Relaxed structures: Al2Se2Te

Hydrostatic pressure was applied to Al2Se2Te. The atoms and the lattice relaxed at each pressure.

Al2Se2Te (I41md), relaxed in OFR2 (VASP):
{"group": "I4_1md", "cell": {"a": 7.256, "c": 10.661}, "sites": [["Al", "8b", 0, 0.2217, 0.7494], ["Se", "8b", 0, 0.2491, 0.9748], ["Te", "4a", 0, 0, 0.3509]]}

Al2Se2Te (I41md), relaxed in vdW-DF-cx (SIESTA):
{"group": "I4_1md", "cell": {"a": 7.295, "c": 10.682}, "sites": [["Al", "8b", 0, 0.2234, 0.7495], ["Se", "8b", 0, 0.2472, 0.977], ["Te", "4a", 0, 0, 0.3462]]}

Al2Se2Te (I41md), at 2 GPa, relaxed in r2SCAN (VASP):
{"group": "I4_1md", "cell": {"a": 7.18, "c": 10.493}, "sites": [["Al", "8b", 0, 0.2215, 0.7495], ["Se", "8b", 0, 0.2473, 0.9766], ["Te", "4a", 0, 0, 0.3471]]}

Al2Se2Te (I41md), at 2 GPa, relaxed in PBEsol (VASP):
{"group": "I4_1md", "cell": {"a": 7.092, "c": 10.331}, "sites": [["Al", "8b", 0, 0.2227, 0.7493], ["Se", "8b", 0, 0.2419, 0.9805], ["Te", "4a", 0, 0, 0.3397]]}

Al2Se2Te (I41md), at 2 GPa, relaxed in OFR2 (VASP):
{"group": "I4_1md", "cell": {"a": 7.115, "c": 10.371}, "sites": [["Al", "8b", 0, 0.2223, 0.7493], ["Se", "8b", 0, 0.2441, 0.979], ["Te", "4a", 0, 0, 0.3427]]}

Al2Se2Te (I41md), at 2 GPa, relaxed in HSE06 (VASP):
{"group": "I4_1md", "cell": {"a": 7.164, "c": 10.498}, "sites": [["Al", "8b", 0, 0.2221, 0.7496], ["Se", "8b", 0, 0.2473, 0.9765], ["Te", "4a", 0, 0, 0.3472]]}

Al2Se2Te (I41md), at 4 GPa, relaxed in r2SCAN (VASP):
{"group": "I4_1md", "cell": {"a": 7.069, "c": 10.27}, "sites": [["Al", "8b", 0, 0.2222, 0.7494], ["Se", "8b", 0, 0.2436, 0.9799], ["Te", "4a", 0, 0, 0.3408]]}

Al2Se2Te (I41md), at 4 GPa, relaxed in PBEsol (VASP):
{"group": "I4_1md", "cell": {"a": 6.975, "c": 10.106}, "sites": [["Al", "8b", 0, 0.2239, 0.7493], ["Se", "8b", 0, 0.2381, 0.9841], ["Te", "4a", 0, 0, 0.3326]]}

Al2Se2Te (I41md), at 4 GPa, relaxed in OFR2 (VASP):
{"group": "I4_1md", "cell": {"a": 7.003, "c": 10.155}, "sites": [["Al", "8b", 0, 0.2234, 0.7492], ["Se", "8b", 0, 0.2405, 0.9823], ["Te", "4a", 0, 0, 0.3362]]}

Al2Se2Te (I41md), at 4 GPa, relaxed in HSE06 (VASP):
{"group": "I4_1md", "cell": {"a": 7.047, "c": 10.262}, "sites": [["Al", "8b", 0, 0.2229, 0.7495], ["Se", "8b", 0, 0.2433, 0.98], ["Te", "4a", 0, 0, 0.3403]]}

Al2Se2Te (I41md), at 8 GPa, relaxed in r2SCAN (VASP):
{"group": "I4_1md", "cell": {"a": 6.894, "c": 9.962}, "sites": [["Al", "8b", 0, 0.2238, 0.7493], ["Se", "8b", 0, 0.2383, 0.9846], ["Te", "4a", 0, 0, 0.3315]]}

Al2Se2Te (I41md), at 8 GPa, relaxed in PBEsol (VASP):
{"group": "I4_1md", "cell": {"a": 6.791, "c": 9.82}, "sites": [["Al", "8b", 0, 0.227, 0.7496], ["Se", "8b", 0, 0.2331, 0.989], ["Te", "4a", 0, 0, 0.3222]]}

Al2Se2Te (I41md), at 8 GPa, relaxed in OFR2 (VASP):
{"group": "I4_1md", "cell": {"a": 6.828, "c": 9.863}, "sites": [["Al", "8b", 0, 0.2255, 0.7493], ["Se", "8b", 0, 0.2354, 0.987], ["Te", "4a", 0, 0, 0.3268]]}

Al2Se2Te (I41md), at 8 GPa, relaxed in HSE06 (VASP):
{"group": "I4_1md", "cell": {"a": 6.864, "c": 9.938}, "sites": [["Al", "8b", 0, 0.225, 0.7494], ["Se", "8b", 0, 0.2376, 0.9852], ["Te", "4a", 0, 0, 0.33]]}

Al2Se2Te (I41md), at 8 GPa, relaxed in vdW-DF-cx (SIESTA):
{"group": "I4_1md", "cell": {"a": 6.849, "c": 9.923}, "sites": [["Al", "8b", 0, 0.2288, 0.7498], ["Se", "8b", 0, 0.2344, 0.9887], ["Te", "4a", 0, 0, 0.3223]]}
